Relaxed surfaces of HfC4Ta2Ti2As (P63/mmc)

Miller indices refer to the conventional cell with roughly a = 3.2 Å, c = 27.2 Å. A slab's termination, or an adsorbate's site, needn't be the most stable one. Unless it was free, the lattice is the bulk crystal's, which may come from another functional.

A (0001) slab with As beyond the crystal's formula (3 As, 8 C, 2 Hf, 4 Ta and 4 Ti atoms), relaxed in PBEsol:
21
Lattice="3.1768 0 0 -1.5884 2.7512 0 0 0 42.2985" pbc="T T F"
As 1.588 0.917 7.291
Ti 0 1.834 9.317
C 0 0 10.416
Ta 1.588 0.917 11.703
C 0 1.834 12.972
Hf 0 0 14.343
C 1.588 0.917 15.675
Ta 0 1.834 16.955
C 0 0 18.231
Ti 1.588 0.917 19.324
As 0 1.834 21.149
Ti 1.588 0.917 22.975
C 0 0 24.068
Ta 0 1.834 25.343
C 1.588 0.917 26.624
Hf 0 0 27.956
C 0 1.834 29.327
Ta 1.588 0.917 30.595
C 0 0 31.882
Ti 0 1.834 32.981
As 1.588 0.917 35.008

A (0001) slab (4 As, 16 C, 4 Hf, 8 Ta and 8 Ti atoms), relaxed in PBEsol:
40
Lattice="3.1768 0 0 0 5.5023 0 0 0 42.2985" pbc="T T F"
As 1.588 0.812 7.448
Ti 0 1.815 9.32
Ti 1.588 4.634 9.34
C 0 0.012 10.409
C 1.588 2.751 10.383
Ta 1.588 0.93 11.704
Ta 0 3.664 11.685
C 0 1.841 12.974
C 1.588 4.588 12.961
Hf 0 0.005 14.317
Hf 1.588 2.755 14.315
C 1.588 0.92 15.67
C 0 3.673 15.669
Ta 0 1.838 16.949
Ta 1.588 4.589 16.948
C 0 0.005 18.221
C 1.588 2.755 18.22
Ti 1.588 0.921 19.323
Ti 0 3.672 19.323
As 0 1.838 21.149
As 1.588 4.59 21.149
Ti 1.588 0.921 22.976
Ti 0 3.673 22.976
C 0 0.004 24.079
C 1.588 2.756 24.078
Ta 1.588 4.589 25.349
Ta 0 1.838 25.35
C 1.588 0.922 26.63
C 0 3.671 26.629
Hf 0 0.004 27.983
Hf 1.588 2.756 27.981
C 0 1.837 29.337
C 1.588 4.593 29.325
Ta 1.588 0.913 30.613
Ta 0 3.681 30.594
C 1.588 2.763 31.889
C 0 5.502 31.915
Ti 0 1.883 32.958
Ti 1.588 4.566 32.979
As 0 3.563 34.85
